Relaxed crystal structures

SrFe4Sb12 (Im-3), relaxed in r2SCAN:
{"group": "Im-3", "cell": {"a": 9.224}, "sites": [["Sr", "2a", 0, 0, 0], ["Fe", "8c", 0.25, 0.25, 0.25], ["Sb", "24g", 0, 0.1607, 0.3381]]}

KFe4Sb12 (Im-3), relaxed in r2SCAN:
{"group": "Im-3", "cell": {"a": 9.253}, "sites": [["K", "2a", 0, 0, 0], ["Fe", "8c", 0.25, 0.25, 0.25], ["Sb", "24g", 0, 0.1595, 0.3398]]}

LaMn4Sb12 (Im-3), relaxed in r2SCAN:
{"group": "Im-3", "cell": {"a": 9.571}, "sites": [["La", "2a", 0, 0, 0], ["Mn", "8c", 0.25, 0.25, 0.25], ["Sb", "24g", 0, 0.1505, 0.3384]]}

Fe4HgSb12 (Im-3), relaxed in r2SCAN:
{"group": "Im-3", "cell": {"a": 9.26}, "sites": [["Hg", "2a", 0, 0, 0], ["Fe", "8c", 0.25, 0.25, 0.25], ["Sb", "24g", 0, 0.1576, 0.3399]]}

CsFe4Sb12 (Im-3), relaxed in r2SCAN:
{"group": "Im-3", "cell": {"a": 9.331}, "sites": [["Cs", "2a", 0, 0, 0], ["Fe", "8c", 0.25, 0.25, 0.25], ["Sb", "24g", 0, 0.1603, 0.3433]]}

CsV4Sb12 (Im-3), relaxed in r2SCAN:
{"group": "Im-3", "cell": {"a": 9.729}, "sites": [["Cs", "2a", 0, 0, 0], ["V", "8c", 0.25, 0.25, 0.25], ["Sb", "24g", 0, 0.1518, 0.3524]]}

CsTi4Sb12 (Im-3), relaxed in r2SCAN:
{"group": "Im-3", "cell": {"a": 9.904}, "sites": [["Cs", "2a", 0, 0, 0], ["Ti", "8c", 0.25, 0.25, 0.25], ["Sb", "24g", 0, 0.1469, 0.3529]]}

CsV4Sb12 (Im-3), no spin, relaxed in r2SCAN:
{"group": "Im-3", "cell": {"a": 9.615}, "sites": [["Cs", "2a", 0, 0, 0], ["V", "8c", 0.25, 0.25, 0.25], ["Sb", "24g", 0, 0.1567, 0.3444]]}

Fe4TlSb12 (Im-3), relaxed in r2SCAN:
{"group": "Im-3", "cell": {"a": 9.261}, "sites": [["Tl", "2a", 0, 0, 0], ["Fe", "8c", 0.25, 0.25, 0.25], ["Sb", "24g", 0, 0.1587, 0.3394]]}
